Relaxed structures from a DFT study of WBr5 adsorbed on Si-terminated tetragonal WSi2(112)

They can include metastable forms and reference structures, such as a clean host or a free molecule. Learned potentials proposed many of the starting structures, and made any amorphous part.

A slab (Br5Si60W25, net moment 1 μB), relaxed in rev-vdW-DF2 with the first 48 atoms held:
90
Lattice="12.8777 0 0 -3.2607 9.6582 0 0 0 25" pbc="T T F"
Si 3.079 3.092 6
Si 9.518 3.092 6
Si -0.154 6.311 6
Si 6.285 6.311 6
Si 3.051 9.531 6
Si 9.49 9.531 6
Si 5.51 2.3 6.67
Si 11.949 2.3 6.67
Si 2.276 5.519 6.67
Si 8.715 5.519 6.67
Si -0.957 8.739 6.67
Si 5.482 8.739 6.67
W 1.479 1.485 7.322
W 7.918 1.485 7.322
W 4.685 4.705 7.322
W 11.124 4.705 7.322
W 1.451 7.924 7.322
W 7.89 7.924 7.322
Si 3.887 0.671 7.973
Si 10.326 0.671 7.973
Si 0.654 3.89 7.973
Si 7.093 3.89 7.973
Si 3.86 7.109 7.973
Si 10.299 7.109 7.973
Si 3.085 3.098 8.643
Si 9.524 3.098 8.643
Si -0.148 6.317 8.643
Si 6.29 6.317 8.643
Si 3.057 9.537 8.643
Si 9.496 9.537 8.643
W 5.493 2.283 9.294
W 11.932 2.283 9.294
W 2.26 5.503 9.294
W 8.699 5.503 9.294
W -0.973 8.722 9.294
W 5.465 8.722 9.294
Si 1.462 1.468 9.946
Si 7.901 1.468 9.946
Si 4.668 4.688 9.946
Si 11.107 4.688 9.946
Si 1.435 7.907 9.946
Si 7.874 7.907 9.946
Si 3.893 0.676 10.616
Si 10.332 0.676 10.616
Si 0.66 3.896 10.616
Si 7.099 3.896 10.616
Si 3.866 7.115 10.616
Si 10.304 7.115 10.616
W 3.077 3.087 11.258
W 9.52 3.087 11.251
W -0.157 6.306 11.27
W 6.301 6.311 11.305
W 3.044 9.547 11.271
W 9.485 9.527 11.271
Si 5.499 2.301 11.859
Si 11.958 2.307 11.875
Si 2.251 5.532 11.873
Si 8.723 5.497 11.903
Si -0.961 8.742 11.876
Si 5.486 8.743 11.858
Si 7.913 1.477 12.72
Si 4.659 4.639 12.682
Si 7.886 7.914 12.728
Si 1.446 1.439 12.775
Si 11.095 4.678 12.787
Si 1.43 7.873 12.78
W 3.891 7.171 13.121
W 3.92 0.696 13.195
W 10.347 0.696 13.178
W 0.696 3.915 13.204
W 7.121 3.899 13.181
W 10.314 7.128 13.18
Si 3.074 2.988 13.856
Si 9.506 3.077 13.869
Si -0.164 6.235 13.912
Si 6.125 6.207 13.934
Si 3.055 9.459 13.883
Si 9.482 9.486 13.895
Si -0.767 8.631 14.349
Si 5.877 2.111 14.413
Si 12.004 2.32 14.358
Si 2.851 5.298 14.429
Si 5.616 8.7 14.395
Si 8.734 5.566 14.496
W 6.738 5.25 16.14
Br 4.003 5.157 16.572
Br 6.493 7.821 16.647
Br 6.356 2.557 16.682
Br 9.243 4.995 16.843
Br 6.471 5.181 18.7

A slab (Br5Si60W25, net moment 0.6 μB), relaxed in rev-vdW-DF2 with the first 48 atoms held:
90
Lattice="12.8777 0 0 -3.2607 9.6582 0 0 0 25" pbc="T T F"
Si 3.079 3.092 6
Si 9.518 3.092 6
Si -0.154 6.311 6
Si 6.285 6.311 6
Si 3.051 9.531 6
Si 9.49 9.531 6
Si 5.51 2.3 6.67
Si 11.949 2.3 6.67
Si 2.276 5.519 6.67
Si 8.715 5.519 6.67
Si -0.957 8.739 6.67
Si 5.482 8.739 6.67
W 1.479 1.485 7.322
W 7.918 1.485 7.322
W 4.685 4.705 7.322
W 11.124 4.705 7.322
W 1.451 7.924 7.322
W 7.89 7.924 7.322
Si 3.887 0.671 7.973
Si 10.326 0.671 7.973
Si 0.654 3.89 7.973
Si 7.093 3.89 7.973
Si 3.86 7.109 7.973
Si 10.299 7.109 7.973
Si 3.085 3.098 8.643
Si 9.524 3.098 8.643
Si -0.148 6.317 8.643
Si 6.29 6.317 8.643
Si 3.057 9.537 8.643
Si 9.496 9.537 8.643
W 5.493 2.283 9.294
W 11.932 2.283 9.294
W 2.26 5.503 9.294
W 8.699 5.503 9.294
W -0.973 8.722 9.294
W 5.465 8.722 9.294
Si 1.462 1.468 9.946
Si 7.901 1.468 9.946
Si 4.668 4.688 9.946
Si 11.107 4.688 9.946
Si 1.435 7.907 9.946
Si 7.874 7.907 9.946
Si 3.893 0.676 10.616
Si 10.332 0.676 10.616
Si 0.66 3.896 10.616
Si 7.099 3.896 10.616
Si 3.866 7.115 10.616
Si 10.304 7.115 10.616
W 3.088 3.096 11.309
W 9.515 3.081 11.276
W -0.167 6.307 11.256
W 6.287 6.309 11.275
W 3.055 9.534 11.275
W 9.486 9.523 11.259
Si 5.507 2.295 11.876
Si 11.935 2.31 11.862
Si 2.264 5.519 11.881
Si 8.707 5.511 11.88
Si -0.974 8.724 11.87
Si 5.49 8.754 11.868
Si 1.458 1.428 12.719
Si 4.681 4.707 12.716
Si 1.429 7.881 12.731
Si 7.872 7.87 12.748
Si 7.911 1.46 12.767
Si 11.133 4.661 12.763
W 3.883 7.167 13.146
W 3.911 0.681 13.154
W 10.372 0.702 13.201
W 0.691 3.925 13.16
W 7.101 3.901 13.194
W 10.338 7.127 13.194
Si 9.486 9.429 13.846
Si 9.522 3.016 13.909
Si 6.245 6.226 13.93
Si 3.043 9.494 13.896
Si 3.039 2.958 13.955
Si -0.146 6.21 13.952
Si -0.657 8.581 14.346
Si 5.673 8.641 14.333
Si -0.49 2.1 14.428
Si 8.948 5.371 14.356
Si 2.397 5.585 14.391
Si 5.619 2.2 14.454
W 2.401 3.91 16.189
Br 0.444 2.007 16.618
Br 4.612 2.228 16.663
Br 4.247 5.607 16.71
Br 0.496 5.58 16.763
Br 2.408 3.533 18.722

A slab (Br5Si60W25), relaxed in rev-vdW-DF2 with the first 48 atoms held:
90
Lattice="12.8777 0 0 -3.2607 9.6582 0 0 0 25" pbc="T T F"
Si 3.079 3.092 6
Si 9.518 3.092 6
Si -0.154 6.311 6
Si 6.285 6.311 6
Si 3.051 9.531 6
Si 9.49 9.531 6
Si 5.51 2.3 6.67
Si 11.949 2.3 6.67
Si 2.276 5.519 6.67
Si 8.715 5.519 6.67
Si -0.957 8.739 6.67
Si 5.482 8.739 6.67
W 1.479 1.485 7.322
W 7.918 1.485 7.322
W 4.685 4.705 7.322
W 11.124 4.705 7.322
W 1.451 7.924 7.322
W 7.89 7.924 7.322
Si 3.887 0.671 7.973
Si 10.326 0.671 7.973
Si 0.654 3.89 7.973
Si 7.093 3.89 7.973
Si 3.86 7.109 7.973
Si 10.299 7.109 7.973
Si 3.085 3.098 8.643
Si 9.524 3.098 8.643
Si -0.148 6.317 8.643
Si 6.29 6.317 8.643
Si 3.057 9.537 8.643
Si 9.496 9.537 8.643
W 5.493 2.283 9.294
W 11.932 2.283 9.294
W 2.26 5.503 9.294
W 8.699 5.503 9.294
W -0.973 8.722 9.294
W 5.465 8.722 9.294
Si 1.462 1.468 9.946
Si 7.901 1.468 9.946
Si 4.668 4.688 9.946
Si 11.107 4.688 9.946
Si 1.435 7.907 9.946
Si 7.874 7.907 9.946
Si 3.893 0.676 10.616
Si 10.332 0.676 10.616
Si 0.66 3.896 10.616
Si 7.099 3.896 10.616
Si 3.866 7.115 10.616
Si 10.304 7.115 10.616
W 3.077 3.098 11.293
W 9.516 3.094 11.276
W -0.154 6.309 11.287
W 6.283 6.313 11.282
W 3.041 9.518 11.266
W 9.496 9.525 11.287
Si 5.512 2.287 11.849
Si 11.944 2.288 11.87
Si 2.243 5.54 11.856
Si 8.709 5.509 11.869
Si -0.936 8.709 11.852
Si 5.464 8.746 11.854
Si 1.459 1.484 12.707
Si 4.683 4.697 12.693
Si 11.084 4.674 12.736
Si 7.873 7.899 12.717
Si 7.909 1.473 12.774
Si 1.423 7.895 12.776
W 3.927 0.665 13.174
W 10.352 0.693 13.187
W 0.682 3.911 13.181
W 7.105 3.929 13.185
W 3.857 7.137 13.174
W 10.328 7.127 13.176
Si 3.083 2.999 13.915
Si 9.466 3.081 13.913
Si -0.207 6.254 13.907
Si 6.231 6.289 13.914
Si 3.088 9.55 13.871
Si 9.42 9.519 13.903
Si 5.597 2.308 14.395
Si 11.89 2.464 14.351
Si 2.557 5.322 14.359
Si 8.709 5.633 14.35
Si 5.598 8.699 14.402
Si -1.137 9.002 14.36
W 1.934 8.388 15.733
Br 5.354 1.367 16.594
Br 2.124 5.814 16.598
Br 4.578 8.534 16.584
Br -0.642 8.584 16.602
Br 1.963 8.412 18.388

A slab (Br5Si60W25, net moment 0.9 μB), relaxed in rev-vdW-DF2 with the first 48 atoms held:
90
Lattice="12.8777 0 0 -3.2607 9.6582 0 0 0 25" pbc="T T F"
Si 3.079 3.092 6
Si 9.518 3.092 6
Si -0.154 6.311 6
Si 6.285 6.311 6
Si 3.051 9.531 6
Si 9.49 9.531 6
Si 5.51 2.3 6.67
Si 11.949 2.3 6.67
Si 2.276 5.519 6.67
Si 8.715 5.519 6.67
Si -0.957 8.739 6.67
Si 5.482 8.739 6.67
W 1.479 1.485 7.322
W 7.918 1.485 7.322
W 4.685 4.705 7.322
W 11.124 4.705 7.322
W 1.451 7.924 7.322
W 7.89 7.924 7.322
Si 3.887 0.671 7.973
Si 10.326 0.671 7.973
Si 0.654 3.89 7.973
Si 7.093 3.89 7.973
Si 3.86 7.109 7.973
Si 10.299 7.109 7.973
Si 3.085 3.098 8.643
Si 9.524 3.098 8.643
Si -0.148 6.317 8.643
Si 6.29 6.317 8.643
Si 3.057 9.537 8.643
Si 9.496 9.537 8.643
W 5.493 2.283 9.294
W 11.932 2.283 9.294
W 2.26 5.503 9.294
W 8.699 5.503 9.294
W -0.973 8.722 9.294
W 5.465 8.722 9.294
Si 1.462 1.468 9.946
Si 7.901 1.468 9.946
Si 4.668 4.688 9.946
Si 11.107 4.688 9.946
Si 1.435 7.907 9.946
Si 7.874 7.907 9.946
Si 3.893 0.676 10.616
Si 10.332 0.676 10.616
Si 0.66 3.896 10.616
Si 7.099 3.896 10.616
Si 3.866 7.115 10.616
Si 10.304 7.115 10.616
W 3.082 3.086 11.252
W 9.516 3.087 11.258
W -0.138 6.311 11.306
W 6.282 6.306 11.27
W 3.046 9.527 11.27
W 9.483 9.547 11.272
Si 5.518 2.308 11.876
Si 11.938 2.301 11.859
Si 2.285 5.496 11.903
Si 8.691 5.531 11.874
Si -0.954 8.743 11.858
Si 5.478 8.741 11.877
Si 1.475 1.478 12.72
Si 11.097 4.639 12.681
Si 1.448 7.916 12.725
Si 7.886 1.439 12.774
Si 4.657 4.677 12.791
Si 7.868 7.873 12.777
W 10.329 7.171 13.122
W 3.908 0.695 13.178
W 10.358 0.697 13.194
W 0.681 3.898 13.18
W 7.136 3.915 13.204
W 3.875 7.128 13.181
Si 9.514 2.99 13.857
Si 3.07 3.076 13.869
Si -0.316 6.204 13.934
Si 6.276 6.236 13.91
Si 3.045 9.486 13.895
Si 9.491 9.458 13.885
Si 5.672 8.631 14.35
Si -0.565 2.112 14.413
Si 5.581 2.306 14.358
Si 9.284 5.3 14.432
Si -0.829 8.704 14.393
Si 2.293 5.567 14.492
W 0.299 5.247 16.137
Br 10.441 5.155 16.575
Br 0.057 7.817 16.643
Br -0.09 2.557 16.681
Br 2.807 4.981 16.835
Br 0.039 5.181 18.696

A slab (Br5Si60W25), relaxed in rev-vdW-DF2 with the first 48 atoms held:
90
Lattice="12.8777 0 0 -3.2607 9.6582 0 0 0 25" pbc="T T F"
Si 3.079 3.092 6
Si 9.518 3.092 6
Si -0.154 6.311 6
Si 6.285 6.311 6
Si 3.051 9.531 6
Si 9.49 9.531 6
Si 5.51 2.3 6.67
Si 11.949 2.3 6.67
Si 2.276 5.519 6.67
Si 8.715 5.519 6.67
Si -0.957 8.739 6.67
Si 5.482 8.739 6.67
W 1.479 1.485 7.322
W 7.918 1.485 7.322
W 4.685 4.705 7.322
W 11.124 4.705 7.322
W 1.451 7.924 7.322
W 7.89 7.924 7.322
Si 3.887 0.671 7.973
Si 10.326 0.671 7.973
Si 0.654 3.89 7.973
Si 7.093 3.89 7.973
Si 3.86 7.109 7.973
Si 10.299 7.109 7.973
Si 3.085 3.098 8.643
Si 9.524 3.098 8.643
Si -0.148 6.317 8.643
Si 6.29 6.317 8.643
Si 3.057 9.537 8.643
Si 9.496 9.537 8.643
W 5.493 2.283 9.294
W 11.932 2.283 9.294
W 2.26 5.503 9.294
W 8.699 5.503 9.294
W -0.973 8.722 9.294
W 5.465 8.722 9.294
Si 1.462 1.468 9.946
Si 7.901 1.468 9.946
Si 4.668 4.688 9.946
Si 11.107 4.688 9.946
Si 1.435 7.907 9.946
Si 7.874 7.907 9.946
Si 3.893 0.676 10.616
Si 10.332 0.676 10.616
Si 0.66 3.896 10.616
Si 7.099 3.896 10.616
Si 3.866 7.115 10.616
Si 10.304 7.115 10.616
W 3.073 3.099 11.288
W 9.514 3.095 11.277
W -0.162 6.306 11.258
W 6.281 6.298 11.255
W 3.054 9.54 11.308
W 9.49 9.53 11.265
Si 5.506 2.299 11.881
Si 11.964 2.303 11.87
Si 2.285 5.51 11.861
Si 8.703 5.503 11.873
Si -0.974 8.729 11.874
Si 5.48 8.729 11.882
Si 7.912 1.484 12.72
Si 11.073 4.684 12.738
Si 1.392 7.9 12.724
Si 7.843 7.891 12.746
Si 1.443 1.482 12.775
Si 4.658 4.725 12.753
W 3.901 0.688 13.148
W 10.378 0.699 13.14
W 0.69 3.938 13.204
W 7.101 3.913 13.201
W 3.898 7.145 13.164
W 10.317 7.14 13.189
Si -0.245 6.304 13.844
Si 9.421 3.043 13.934
Si 3.039 3.103 13.913
Si 9.423 9.533 13.885
Si 6.188 6.303 13.968
Si 2.92 9.496 13.956
Si 11.823 2.531 14.34
Si 8.585 5.73 14.336
Si 2.102 5.923 14.425
Si 5.561 8.835 14.388
Si -1.068 8.982 14.369
Si 5.367 2.452 14.463
W 3.876 8.843 16.17
Br 5.44 1.402 16.65
Br 1.982 6.886 16.603
Br 8.812 1.043 16.702
Br 5.539 6.926 16.755
Br 3.489 8.857 18.705
